Relaxed structures from a DFT study of the reaction Y* + AlCl3(g) → [1 Al in Y's place]* + YCl3(g) at a top Y atom (originally bonded to 5 O) on bare bixbyite Y2O3(111)

They can include metastable forms and reference structures, such as a clean host or a free molecule. Learned potentials proposed many of the starting structures, and made any amorphous part.

A slab (72 O and 48 Y atoms), relaxed in r2SCAN+rVV10 with the first 40 atoms held:
120
Lattice="14.9658 0 0 -7.4829 12.9608 0 0 0 27.5" pbc="T T F"
O -0.028 6.558 6
O -1.793 9.699 6
O 1.81 9.658 6
O 3.585 6.307 6.317
O -3.818 6.697 6.316
O 0.222 12.912 6.317
O 9.199 3.11 6.449
O 7.665 6.412 6.45
O 10.955 0.029 6.457
O 5.573 3.434 6.451
O 2.027 3.454 6.459
O 9.457 9.473 6.458
Y -0.003 8.639 6.75
Y 7.278 2.026 6.811
Y 9.565 5.29 6.811
Y 5.596 5.64 6.811
Y -1.866 5.791 6.893
Y 3.394 8.45 6.894
Y -1.538 11.675 6.894
Y 11.103 2.109 7.04
Y 3.754 2.286 7.041
Y 1.62 5.534 7.039
Y 7.582 8.562 7.041
Y -3.504 8.785 7.039
Y 1.873 11.597 7.039
Y 0.318 2.337 7.259
Y -5.621 11.512 7.259
Y 5.294 12.068 7.259
O 1.976 0.774 7.368
O 13.301 1.325 7.368
O 7.161 10.857 7.368
O 5.379 0.816 7.641
O 11.563 4.25 7.64
O 5.496 7.889 7.642
O -0.355 4.382 7.806
O 3.86 10.463 7.805
O -3.515 11.071 7.805
O -1.696 7.598 8.076
O 1.743 7.694 8.076
O -0.058 10.624 8.076
O 7.553 2.282 8.978
O 5.678 5.274 8.979
O 9.207 5.401 8.978
O 10.995 1.898 9.214
O 3.625 2.485 9.214
O 7.818 8.574 9.214
O 0.29 2.111 9.439
O 2.006 5.128 9.358
O -4.049 8.654 9.358
O -5.803 11.649 9.438
O 2.033 12.135 9.358
O 5.504 12.157 9.439
Y 2.135 0.875 9.834
Y 5.577 1.339 9.809
Y 13.134 1.412 9.834
Y 11.011 4.161 9.809
Y 5.85 7.456 9.81
Y 7.17 10.669 9.834
Y -0.003 4.319 10.018
Y 7.48 4.319 10.017
Y -3.745 10.799 10.018
Y 3.738 10.799 10.018
Y 9.109 1.181 10.226
Y 3.948 4.477 10.226
Y 1.826 7.226 10.201
Y 9.382 7.298 10.226
Y -2.142 7.762 10.201
Y 0.306 10.929 10.201
O -0.296 6.527 10.597
O 1.973 9.442 10.597
O -1.686 9.949 10.597
O -2.013 3.51 10.677
O 5.444 9.464 10.677
O -3.441 12.944 10.676
O 7.141 0.064 10.821
O 11.334 6.153 10.821
O 3.964 6.74 10.822
O 5.752 3.237 11.056
O 9.28 3.364 11.056
O 7.406 6.355 11.056
O 13.216 0.944 11.959
O 1.689 1.038 11.96
O 7.534 10.974 11.959
O 0.348 4.256 12.23
O -3.975 10.527 12.23
O 3.617 11.135 12.23
O 9.462 0.748 12.394
O 3.396 4.387 12.394
O 9.581 7.822 12.394
O 1.658 7.313 12.668
O -1.983 7.863 12.668
O 0.314 10.741 12.668
Y -0.324 6.301 12.777
Y 2.182 9.531 12.777
Y -1.868 10.086 12.776
Y 7.377 0.076 12.994
Y -1.627 3.103 12.996
Y 11.205 6.352 12.994
Y 3.856 6.529 12.995
Y 5.603 10.001 12.996
Y -3.986 12.813 12.996
Y 11.565 0.188 13.141
Y 1.859 2.845 13.14
Y 9.014 9.922 13.14
Y 9.363 2.998 13.223
Y 5.394 3.348 13.224
Y 7.682 6.61 13.224
Y 7.48 12.959 13.286
O 7.293 2.225 13.586
O -2.033 5.184 13.577
O 9.386 5.204 13.586
O 5.76 5.527 13.585
O 4.004 8.609 13.577
O -1.981 12.125 13.577
O 3.811 1.94 13.717
O 11.374 2.331 13.718
O 7.254 8.685 13.717
O 0.021 2.079 14.035
O -5.697 11.897 14.035
O 5.665 11.94 14.035

A slab (1 Al, 72 O and 47 Y atoms), relaxed in r2SCAN+rVV10 with the first 40 atoms held:
120
Lattice="14.9658 0 0 -7.4829 12.9608 0 0 0 27.5" pbc="T T F"
O -0.028 6.558 6
O -1.793 9.699 6
O 1.81 9.658 6
O 3.585 6.307 6.317
O -3.818 6.697 6.316
O 0.222 12.912 6.317
O 9.199 3.11 6.449
O 7.665 6.412 6.45
O 10.955 0.029 6.457
O 5.573 3.434 6.451
O 2.027 3.454 6.459
O 9.457 9.473 6.458
Y -0.003 8.639 6.75
Y 7.278 2.026 6.811
Y 9.565 5.29 6.811
Y 5.596 5.64 6.811
Y -1.866 5.791 6.893
Y 3.394 8.45 6.894
Y -1.538 11.675 6.894
Y 11.103 2.109 7.04
Y 3.754 2.286 7.041
Y 1.62 5.534 7.039
Y 7.582 8.562 7.041
Y -3.504 8.785 7.039
Y 1.873 11.597 7.039
Y 0.318 2.337 7.259
Y -5.621 11.512 7.259
Y 5.294 12.068 7.259
O 1.976 0.774 7.368
O 13.301 1.325 7.368
O 7.161 10.857 7.368
O 5.379 0.816 7.641
O 11.563 4.25 7.64
O 5.496 7.889 7.642
O -0.355 4.382 7.806
O 3.86 10.463 7.805
O -3.515 11.071 7.805
O -1.696 7.598 8.076
O 1.743 7.694 8.076
O -0.058 10.624 8.076
O 7.545 2.301 8.972
O 5.682 5.274 8.983
O 9.209 5.39 8.992
O 11 1.902 9.209
O 3.615 2.49 9.211
O 7.827 8.569 9.216
O 2.03 12.126 9.313
O 0.288 2.113 9.439
O 2.009 5.137 9.359
O -4.051 8.654 9.372
O -5.803 11.651 9.44
O 5.51 12.164 9.44
Y 2.131 0.88 9.836
Y 5.569 1.342 9.798
Y 13.133 1.416 9.824
Y 11.007 4.146 9.817
Y 5.85 7.461 9.809
Y 7.169 10.668 9.835
Y 0.006 4.328 10.013
Y 7.481 4.308 10.03
Y -3.741 10.804 10.02
Y 3.738 10.812 10.02
Y 9.114 1.161 10.204
Y 3.946 4.481 10.225
Y 1.83 7.238 10.201
Y 9.387 7.291 10.233
Y -2.136 7.769 10.209
Y 0.313 10.944 10.203
O -0.288 6.534 10.6
O 1.98 9.452 10.601
O -1.683 9.958 10.601
O -2.002 3.525 10.657
O 5.448 9.467 10.669
O -3.453 12.95 10.673
O 7.112 0.073 10.792
O 11.344 6.142 10.811
O 3.965 6.744 10.825
O 5.743 3.238 11.043
O 9.277 3.329 11.099
O 7.403 6.361 11.057
O 13.171 0.98 11.962
O 1.697 1.067 11.97
O 7.528 10.985 11.964
O 9.487 0.397 12.199
O 0.331 4.254 12.231
O -3.97 10.538 12.24
O 3.671 11.107 12.237
O 3.417 4.387 12.401
O 9.596 7.773 12.44
O 1.664 7.318 12.674
O -1.989 7.86 12.657
O 0.319 10.745 12.669
Y -0.32 6.315 12.78
Y 2.195 9.548 12.779
Y -1.849 10.11 12.78
Y 7.466 0.135 12.943
Y -1.693 3.135 12.939
Al 9.35 3.218 12.932
Y 11.198 6.276 12.971
Y 3.857 6.536 12.997
Y 5.597 10.023 13.003
Y -3.97 12.832 12.986
Y 11.48 0.227 13.084
Y 9.016 9.93 13.141
Y 1.861 2.862 13.151
Y 5.485 3.368 13.19
Y 7.689 6.578 13.206
Y 14.932 0.019 13.28
O 7.697 2.442 13.323
O 10.995 2.524 13.315
O 9.358 4.998 13.364
O -1.933 12.19 13.527
O -2.019 5.186 13.608
O 5.77 5.521 13.586
O 4.012 8.609 13.59
O 3.883 1.968 13.694
O 7.262 8.665 13.692
O -0.035 2.11 14.004
O -5.706 11.916 14.022
O 5.624 11.994 14.022

A slab (1 Al, 72 O and 47 Y atoms), relaxed in r2SCAN+rVV10 with the first 40 atoms held:
120
Lattice="14.9658 0 0 -7.4829 12.9608 0 0 0 27.5" pbc="T T F"
O -0.028 6.558 6
O -1.793 9.699 6
O 1.81 9.658 6
O 3.585 6.307 6.317
O -3.818 6.697 6.316
O 0.222 12.912 6.317
O 9.199 3.11 6.449
O 7.665 6.412 6.45
O 10.955 0.029 6.457
O 5.573 3.434 6.451
O 2.027 3.454 6.459
O 9.457 9.473 6.458
Y -0.003 8.639 6.75
Y 7.278 2.026 6.811
Y 9.565 5.29 6.811
Y 5.596 5.64 6.811
Y -1.866 5.791 6.893
Y 3.394 8.45 6.894
Y -1.538 11.675 6.894
Y 11.103 2.109 7.04
Y 3.754 2.286 7.041
Y 1.62 5.534 7.039
Y 7.582 8.562 7.041
Y -3.504 8.785 7.039
Y 1.873 11.597 7.039
Y 0.318 2.337 7.259
Y -5.621 11.512 7.259
Y 5.294 12.068 7.259
O 1.976 0.774 7.368
O 13.301 1.325 7.368
O 7.161 10.857 7.368
O 5.379 0.816 7.641
O 11.563 4.25 7.64
O 5.496 7.889 7.642
O -0.355 4.382 7.806
O 3.86 10.463 7.805
O -3.515 11.071 7.805
O -1.696 7.598 8.076
O 1.743 7.694 8.076
O -0.058 10.624 8.076
O 7.568 2.259 8.967
O 5.666 5.274 8.978
O 9.197 5.379 8.985
O 10.982 1.896 9.209
O 3.641 2.474 9.225
O 7.824 8.56 9.213
O 0.288 2.1 9.449
O 1.997 5.157 9.377
O -4.076 8.631 9.355
O -5.807 11.66 9.434
O 2.023 12.166 9.358
O 5.524 12.152 9.422
Y 2.139 0.878 9.841
Y 5.583 1.312 9.847
Y 11.007 4.136 9.808
Y 5.838 7.46 9.805
Y 7.174 10.666 9.824
Y 13.127 1.377 9.882
Y 0.007 4.33 10.01
Y 7.455 4.332 10.013
Y -3.767 10.78 10.009
Y 3.739 10.781 9.986
Y 9.066 1.223 10.133
Y 3.921 4.497 10.233
Y 9.374 7.281 10.236
Y -2.155 7.741 10.198
Y 0.276 10.927 10.23
Y 1.811 7.308 10.263
O -0.303 6.528 10.612
O -1.745 9.924 10.558
O -2.012 3.503 10.653
O 1.985 9.527 10.68
O 5.461 9.456 10.651
O -3.415 12.924 10.684
O 11.318 6.119 10.803
O 3.948 6.764 10.826
O 7.294 0.118 10.956
O 5.748 3.234 11.024
O 7.392 6.344 11.049
O 9.228 3.311 11.064
O 13.168 0.945 12.019
O 1.716 1.05 11.975
O 7.544 10.975 11.955
O 3.794 11.272 12.097
O 0.304 4.212 12.227
O -4.02 10.527 12.219
O 3.417 4.39 12.401
O 9.579 7.747 12.449
O 0.13 10.631 12.501
O 1.63 7.26 12.703
O -2.045 7.798 12.658
Y -0.334 6.286 12.79
Y -1.926 10.031 12.768
Y -1.676 3.07 12.905
Al 9.274 3.188 12.902
Y 2.2 9.977 12.935
Y 11.182 6.242 12.965
Y 3.781 6.623 12.999
Y 5.621 10.012 12.956
Y -3.963 12.805 13.013
O 10.812 2.287 13.148
Y 1.867 2.855 13.15
Y 5.463 3.369 13.168
Y 7.657 6.558 13.203
Y 9.005 9.914 13.152
Y 0.012 12.892 13.218
Y 14.931 0.007 13.276
O 7.718 2.303 13.267
Y 11.432 0.069 13.371
O 9.323 4.943 13.354
O 3.943 8.73 13.529
O -2.07 5.106 13.59
O 5.74 5.527 13.575
O -1.96 12.089 13.643
O 3.894 1.954 13.685
O 7.233 8.642 13.666
O 1.961 12.165 13.832
O -0.024 2.093 14.01
O -5.701 11.898 14.03
O 5.672 11.925 14.089

A molecule (3 Cl and 1 Y atoms), relaxed in r2SCAN+rVV10:
4
pbc="F F F"
Y 0.001 -0.002 0.001
Cl 2.337 0.234 -0.654
Cl -1.576 -1.112 -1.49
Cl -0.761 0.879 2.143
